Relaxed structures from a DFT study of an ordered alloy with Sn on 1 of 16 C sites in C (Fd-3m); neutral C15Sn cell of symmetry F-43m, in tension along [111]

They can include metastable forms, forms that only their symmetry keeps from distorting, and reference structures, such as a clean host or a free molecule. Many lattices were held, and may come from another functional.

The crystal with its guest (C15Sn), relaxed in r2SCAN with the lattice free:
{"group": "F-43m", "cell": {"a": 7.629}, "sites": [["C", "4b", 0, 0, 0.5], ["C", "16e", 0.1225, 0.1225, 0.6225], ["C", "16e", 0.1421, 0.1421, 0.1421], ["C", "24g", 0.01, 0.25, 0.25], ["Sn", "4a", 0, 0, 0]]}

The crystal with its guest (C15Sn), relaxed in r2SCAN with its tensile strain held at 1% and its other strains free:
{"group": "R3m", "cell": {"a": 5.383, "c": 13.347}, "sites": [["C", "3a", 0, 0, 0.1426], ["C", "3a", 0, 0, 0.4998], ["C", "3a", 0, 0, 0.6221], ["C", "9b", 0.0063, 0.5032, 0.1263], ["C", "9b", 0.0129, 0.5065, 0.9958], ["C", "9b", 0.1728, 0.3456, 0.8369], ["C", "9b", 0.1888, 0.3777, 0.9522], ["Sn", "3a", 0, 0, 0.0018]]}

The crystal with its guest (C15Sn), relaxed in r2SCAN with its tensile strain held at 2.5% and its other strains free:
{"group": "R3m", "cell": {"a": 5.365, "c": 13.545}, "sites": [["C", "3a", 0, 0, 0.3783], ["C", "3a", 0, 0, 0.5003], ["C", "3a", 0, 0, 0.8565], ["C", "9b", 0.0104, 0.5052, 0.4961], ["C", "9b", 0.0426, 0.5213, 0.3817], ["C", "9b", 0.1695, 0.339, 0.2062], ["C", "9b", 0.1728, 0.3457, 0.3391], ["Sn", "3a", 0, 0, 0.9956]]}

The crystal with its guest (C15Sn), relaxed in r2SCAN with its tensile strain held at 7.5% and its other strains free:
{"group": "R3m", "cell": {"a": 5.29, "c": 14.206}, "sites": [["C", "3a", 0, 0, 0.3805], ["C", "3a", 0, 0, 0.4996], ["C", "3a", 0, 0, 0.8535], ["C", "9b", 0.0034, 0.5017, 0.4948], ["C", "9b", 0.0361, 0.518, 0.384], ["C", "9b", 0.1678, 0.3356, 0.1999], ["C", "9b", 0.172, 0.344, 0.3476], ["Sn", "3a", 0, 0, 0.9875]]}

The crystal with its guest (C15Sn), relaxed in r2SCAN with its tensile strain held at 3.75% and its other strains free:
{"group": "R3m", "cell": {"a": 5.348, "c": 13.71}, "sites": [["C", "3a", 0, 0, 0.1443], ["C", "3a", 0, 0, 0.4997], ["C", "3a", 0, 0, 0.6212], ["C", "9b", 0.0049, 0.5025, 0.1283], ["C", "9b", 0.012, 0.506, 0.9926], ["C", "9b", 0.1711, 0.3422, 0.8375], ["C", "9b", 0.1871, 0.3743, 0.9511], ["Sn", "3a", 0, 0, 0.0065]]}

The crystal with its guest (C15Sn), relaxed in r2SCAN with its tensile strain held at 4.37% and its other strains free:
{"group": "R3m", "cell": {"a": 5.339, "c": 13.792}, "sites": [["C", "3a", 0, 0, 0.1446], ["C", "3a", 0, 0, 0.4998], ["C", "3a", 0, 0, 0.621], ["C", "9b", 0.0046, 0.5023, 0.1289], ["C", "9b", 0.0118, 0.5059, 0.9916], ["C", "9b", 0.1707, 0.3414, 0.8377], ["C", "9b", 0.1868, 0.3735, 0.9508], ["Sn", "3a", 0, 0, 0.0075]]}

The crystal with its guest (C15Sn), relaxed in r2SCAN with its tensile strain held at 6.25% and its other strains free:
{"group": "R3m", "cell": {"a": 5.311, "c": 14.04}, "sites": [["C", "3a", 0, 0, 0.3798], ["C", "3a", 0, 0, 0.5], ["C", "3a", 0, 0, 0.8542], ["C", "9b", 0.0054, 0.5027, 0.4951], ["C", "9b", 0.0377, 0.5188, 0.3834], ["C", "9b", 0.1683, 0.3366, 0.2019], ["C", "9b", 0.1722, 0.3445, 0.345], ["Sn", "3a", 0, 0, 0.9894]]}

The crystal with its guest (C15Sn), relaxed in r2SCAN with its tensile strain held at 5.63% and its other strains free:
{"group": "R3m", "cell": {"a": 5.321, "c": 13.958}, "sites": [["C", "3a", 0, 0, 0.1454], ["C", "3a", 0, 0, 0.4999], ["C", "3a", 0, 0, 0.6205], ["C", "9b", 0.0037, 0.5019, 0.1305], ["C", "9b", 0.0113, 0.5056, 0.9895], ["C", "9b", 0.1698, 0.3396, 0.838], ["C", "9b", 0.1859, 0.3718, 0.9502], ["Sn", "3a", 0, 0, 0.0095]]}

The crystal with its guest (C15Sn), relaxed in r2SCAN with its tensile strain held at 5% and its other strains free:
{"group": "R3m", "cell": {"a": 5.33, "c": 13.875}, "sites": [["C", "3a", 0, 0, 0.145], ["C", "3a", 0, 0, 0.4999], ["C", "3a", 0, 0, 0.6207], ["C", "9b", 0.0041, 0.5021, 0.1297], ["C", "9b", 0.0116, 0.5058, 0.9906], ["C", "9b", 0.1703, 0.3405, 0.8379], ["C", "9b", 0.1863, 0.3727, 0.9505], ["Sn", "3a", 0, 0, 0.0086]]}

The crystal with its guest (C15Sn), relaxed in PBEsol with the lattice free:
{"group": "F-43m", "cell": {"a": 7.604}, "sites": [["C", "4b", 0, 0, 0.5], ["C", "16e", 0.1228, 0.1228, 0.6228], ["C", "16e", 0.1424, 0.1424, 0.1424], ["C", "24g", 0.0091, 0.25, 0.25], ["Sn", "4a", 0, 0, 0]]}

The crystal with its guest (C15Sn), relaxed in PBEsol with its tensile strain held at 1% and its other strains free:
{"group": "R3m", "cell": {"a": 5.366, "c": 13.303}, "sites": [["C", "3a", 0, 0, 0.3776], ["C", "3a", 0, 0, 0.5002], ["C", "3a", 0, 0, 0.857], ["C", "9b", 0.0111, 0.5055, 0.4967], ["C", "9b", 0.0453, 0.5226, 0.3812], ["C", "9b", 0.1695, 0.3389, 0.2073], ["C", "9b", 0.1726, 0.3451, 0.3371], ["Sn", "3a", 0, 0, 0.9982]]}

The crystal with its guest (C15Sn), relaxed in PBEsol with its tensile strain held at 2.5% and its other strains free:
{"group": "R3m", "cell": {"a": 5.349, "c": 13.5}, "sites": [["C", "3a", 0, 0, 0.378], ["C", "3a", 0, 0, 0.5003], ["C", "3a", 0, 0, 0.8562], ["C", "9b", 0.0094, 0.5047, 0.4964], ["C", "9b", 0.0434, 0.5217, 0.3819], ["C", "9b", 0.1692, 0.3384, 0.2065], ["C", "9b", 0.1723, 0.3446, 0.3386], ["Sn", "3a", 0, 0, 0.9957]]}

The crystal with its guest (C15Sn), relaxed in PBEsol with its tensile strain held at 5% and its other strains free:
{"group": "R3m", "cell": {"a": 5.315, "c": 13.83}, "sites": [["C", "3a", 0, 0, 0.3789], ["C", "3a", 0, 0, 0.5003], ["C", "3a", 0, 0, 0.8547], ["C", "9b", 0.0063, 0.5032, 0.4957], ["C", "9b", 0.0402, 0.5201, 0.3829], ["C", "9b", 0.1685, 0.3371, 0.2042], ["C", "9b", 0.1719, 0.3439, 0.342], ["Sn", "3a", 0, 0, 0.9915]]}

The crystal with its guest (C15Sn), relaxed in PBEsol with its tensile strain held at 7.5% and its other strains free:
{"group": "R3m", "cell": {"a": 5.278, "c": 14.159}, "sites": [["C", "3a", 0, 0, 0.1469], ["C", "3a", 0, 0, 0.5002], ["C", "3a", 0, 0, 0.6198], ["C", "9b", 0.0021, 0.501, 0.1328], ["C", "9b", 0.0097, 0.5049, 0.9865], ["C", "9b", 0.1681, 0.3362, 0.8383], ["C", "9b", 0.185, 0.3701, 0.9492], ["Sn", "3a", 0, 0, 0.0125]]}

The crystal with its guest (C15Sn), relaxed in PBEsol with its tensile strain held at 3.75% and its other strains free:
{"group": "R3m", "cell": {"a": 5.332, "c": 13.665}, "sites": [["C", "3a", 0, 0, 0.1446], ["C", "3a", 0, 0, 0.4997], ["C", "3a", 0, 0, 0.6215], ["C", "9b", 0.0044, 0.5022, 0.1278], ["C", "9b", 0.0109, 0.5055, 0.9932], ["C", "9b", 0.1706, 0.3412, 0.8373], ["C", "9b", 0.1876, 0.3751, 0.951], ["Sn", "3a", 0, 0, 0.0065]]}

The crystal with its guest (C15Sn), relaxed in PBEsol with its tensile strain held at 4.37% and its other strains free:
{"group": "R3m", "cell": {"a": 5.324, "c": 13.747}, "sites": [["C", "3a", 0, 0, 0.3787], ["C", "3a", 0, 0, 0.5003], ["C", "3a", 0, 0, 0.855], ["C", "9b", 0.0072, 0.5036, 0.4959], ["C", "9b", 0.041, 0.5205, 0.3826], ["C", "9b", 0.1687, 0.3374, 0.2049], ["C", "9b", 0.172, 0.3441, 0.341], ["Sn", "3a", 0, 0, 0.9925]]}

The crystal with its guest (C15Sn), relaxed in PBEsol with its tensile strain held at 6.25% and its other strains free:
{"group": "R3m", "cell": {"a": 5.297, "c": 13.994}, "sites": [["C", "3a", 0, 0, 0.1462], ["C", "3a", 0, 0, 0.4998], ["C", "3a", 0, 0, 0.6205], ["C", "9b", 0.003, 0.5015, 0.1308], ["C", "9b", 0.0101, 0.505, 0.9891], ["C", "9b", 0.169, 0.3379, 0.838], ["C", "9b", 0.1859, 0.3717, 0.9498], ["Sn", "3a", 0, 0, 0.0106]]}

The crystal with its guest (C15Sn), relaxed in PBEsol with its tensile strain held at 5.46% and its other strains free:
{"group": "R3m", "cell": {"a": 5.309, "c": 13.89}, "sites": [["C", "3a", 0, 0, 0.1457], ["C", "3a", 0, 0, 0.4998], ["C", "3a", 0, 0, 0.6208], ["C", "9b", 0.0034, 0.5017, 0.1297], ["C", "9b", 0.0104, 0.5052, 0.9905], ["C", "9b", 0.1695, 0.3391, 0.8377], ["C", "9b", 0.1864, 0.3728, 0.9502], ["Sn", "3a", 0, 0, 0.0093]]}

The crystal with its guest (C15Sn), relaxed in RPBE with the lattice free:
{"group": "F-43m", "cell": {"a": 7.694}, "sites": [["C", "4b", 0, 0, 0.5], ["C", "16e", 0.1224, 0.1224, 0.6224], ["C", "16e", 0.1422, 0.1422, 0.1422], ["C", "24g", 0.0099, 0.25, 0.25], ["Sn", "4a", 0, 0, 0]]}

The crystal with its guest (C15Sn), relaxed in RPBE with its tensile strain held at 1% and its other strains free:
{"group": "R3m", "cell": {"a": 5.429, "c": 13.459}, "sites": [["C", "3a", 0, 0, 0.1428], ["C", "3a", 0, 0, 0.4998], ["C", "3a", 0, 0, 0.6221], ["C", "9b", 0.0064, 0.5032, 0.1263], ["C", "9b", 0.0128, 0.5064, 0.9958], ["C", "9b", 0.1727, 0.3455, 0.8369], ["C", "9b", 0.1891, 0.3782, 0.9522], ["Sn", "3a", 0, 0, 0.0017]]}

The crystal with its guest (C15Sn), relaxed in RPBE with its tensile strain held at 2.5% and its other strains free:
{"group": "R3m", "cell": {"a": 5.41, "c": 13.659}, "sites": [["C", "3a", 0, 0, 0.1436], ["C", "3a", 0, 0, 0.4997], ["C", "3a", 0, 0, 0.6217], ["C", "9b", 0.0057, 0.5029, 0.1272], ["C", "9b", 0.0123, 0.5061, 0.9942], ["C", "9b", 0.1719, 0.3437, 0.8372], ["C", "9b", 0.1882, 0.3764, 0.9516], ["Sn", "3a", 0, 0, 0.0043]]}

The crystal with its guest (C15Sn), relaxed in RPBE with its tensile strain held at 7.5% and its other strains free:
{"group": "R3m", "cell": {"a": 5.333, "c": 14.325}, "sites": [["C", "3a", 0, 0, 0.1468], ["C", "3a", 0, 0, 0.5005], ["C", "3a", 0, 0, 0.6194], ["C", "9b", 0.0022, 0.5011, 0.1339], ["C", "9b", 0.0106, 0.5053, 0.9852], ["C", "9b", 0.1682, 0.3364, 0.8386], ["C", "9b", 0.185, 0.3699, 0.9492], ["Sn", "3a", 0, 0, 0.0125]]}

The crystal with its guest (C15Sn), relaxed in RPBE with its tensile strain held at 3.75% and its other strains free:
{"group": "R3m", "cell": {"a": 5.393, "c": 13.825}, "sites": [["C", "3a", 0, 0, 0.1444], ["C", "3a", 0, 0, 0.4998], ["C", "3a", 0, 0, 0.6212], ["C", "9b", 0.0049, 0.5025, 0.1284], ["C", "9b", 0.0119, 0.506, 0.9925], ["C", "9b", 0.171, 0.3421, 0.8375], ["C", "9b", 0.1874, 0.3748, 0.951], ["Sn", "3a", 0, 0, 0.0064]]}

The crystal with its guest (C15Sn), relaxed in RPBE with its tensile strain held at 4.37% and its other strains free:
{"group": "R3m", "cell": {"a": 5.385, "c": 13.908}, "sites": [["C", "3a", 0, 0, 0.1448], ["C", "3a", 0, 0, 0.4998], ["C", "3a", 0, 0, 0.6209], ["C", "9b", 0.0046, 0.5023, 0.129], ["C", "9b", 0.0117, 0.5059, 0.9915], ["C", "9b", 0.1706, 0.3413, 0.8377], ["C", "9b", 0.187, 0.374, 0.9507], ["Sn", "3a", 0, 0, 0.0075]]}

The crystal with its guest (C15Sn), relaxed in RPBE with its tensile strain held at 6.25% and its other strains free:
{"group": "R3m", "cell": {"a": 5.355, "c": 14.158}, "sites": [["C", "3a", 0, 0, 0.1459], ["C", "3a", 0, 0, 0.5002], ["C", "3a", 0, 0, 0.6201], ["C", "9b", 0.0032, 0.5016, 0.1317], ["C", "9b", 0.011, 0.5055, 0.988], ["C", "9b", 0.1692, 0.3384, 0.8382], ["C", "9b", 0.1857, 0.3715, 0.9498], ["Sn", "3a", 0, 0, 0.0105]]}

The crystal with its guest (C15Sn), relaxed in RPBE with its tensile strain held at 5.63% and its other strains free:
{"group": "R3m", "cell": {"a": 5.365, "c": 14.076}, "sites": [["C", "3a", 0, 0, 0.3796], ["C", "3a", 0, 0, 0.5], ["C", "3a", 0, 0, 0.8545], ["C", "9b", 0.0061, 0.503, 0.4953], ["C", "9b", 0.039, 0.5195, 0.3832], ["C", "9b", 0.1685, 0.337, 0.2026], ["C", "9b", 0.1723, 0.3446, 0.344], ["Sn", "3a", 0, 0, 0.9905]]}

The crystal with its guest (C15Sn), relaxed in RPBE with its tensile strain held at 5% and its other strains free:
{"group": "R3m", "cell": {"a": 5.375, "c": 13.992}, "sites": [["C", "3a", 0, 0, 0.1451], ["C", "3a", 0, 0, 0.4999], ["C", "3a", 0, 0, 0.6206], ["C", "9b", 0.0041, 0.5021, 0.1299], ["C", "9b", 0.0115, 0.5058, 0.9904], ["C", "9b", 0.1702, 0.3404, 0.8378], ["C", "9b", 0.1866, 0.3732, 0.9504], ["Sn", "3a", 0, 0, 0.0085]]}
